Computed properties of TiNbSnC (P63mc)

TiNbSnC was built from TiNbGaC (P63mc; itself a constructed crystal) by replacing Ga by Sn.

We optimised the atoms and lattice with plane-wave r2SCAN, keeping the symmetry. For comparison we relaxed it with the hybrid HSE06.

Computing times, on virtual CPUs of a shared AMD EPYC server
Method | k-points | One run
r2SCAN | 15×15×3 | 50 s on 1 CPU
r2SCAN+SOC | 15×15×3 | 83 s on 2 CPUs
HSE06 | 12×12×3 | 47 s on 6 CPUs
One run is the wall time to compute the 8-atom cell from scratch, at fixed geometry with those k-points, plus any analysis of its bands, orbitals and charges, which differs between methods.

The formation energy's elemental references include diamond-cubic C. The resistivity is only the part that phonons cause in a perfect, ordered crystal, by the Boltzmann equation with harmonic phonons and no thermal expansion. In tests, half of 74 compounds measured 1.1 to 2 times r2SCAN's value, or 1.2 to 2.1 times PBEsol's, in part from their defects. A quarter measured more, carbides often several times as much, and a few about a third less than was computed. The mean over directions is the inverse of the mean conductivity, and is near a polycrystal's value. HSE06 tends to make a metal's bands too wide and its moments too large, so a GGA is often nearer to measurement.

The crystal is hexagonal (P63mc). Its primitive cell in JSON:
{"lattice_angstrom": [[3.1794, 0.0, 0.0], [-1.5897, 2.7534, 0.0], [0.0, 0.0, 13.9487]], "species": ["C", "C", "Ti", "Ti", "Sn", "Sn", "Nb", "Nb"], "fractional": [[0.0, 0.0, 0.4175], [0.0, 0.0, 0.9175], [0.3333, 0.6667, 0.9954], [0.6667, 0.3333, 0.4954], [0.3333, 0.6667, 0.6605], [0.6667, 0.3333, 0.1605], [0.3333, 0.6667, 0.3286], [0.6667, 0.3333, 0.8286]]}

At 0 K, r2SCAN finds no imaginary vibration in a supercell of 400 atoms.

Property | r2SCAN | HSE06
Formation energy (eV/atom) | −0.681 | −0.701
Volume per atom (Å³) | 15.26 | 15.04
Resistivity from phonons at 300 K (mean over directions), in μΩ cm | 27.0 | n/a

It has no band gap in r2SCAN, and the states at the Fermi level are mainly Nb d and Ti d. It has none in HSE06 either.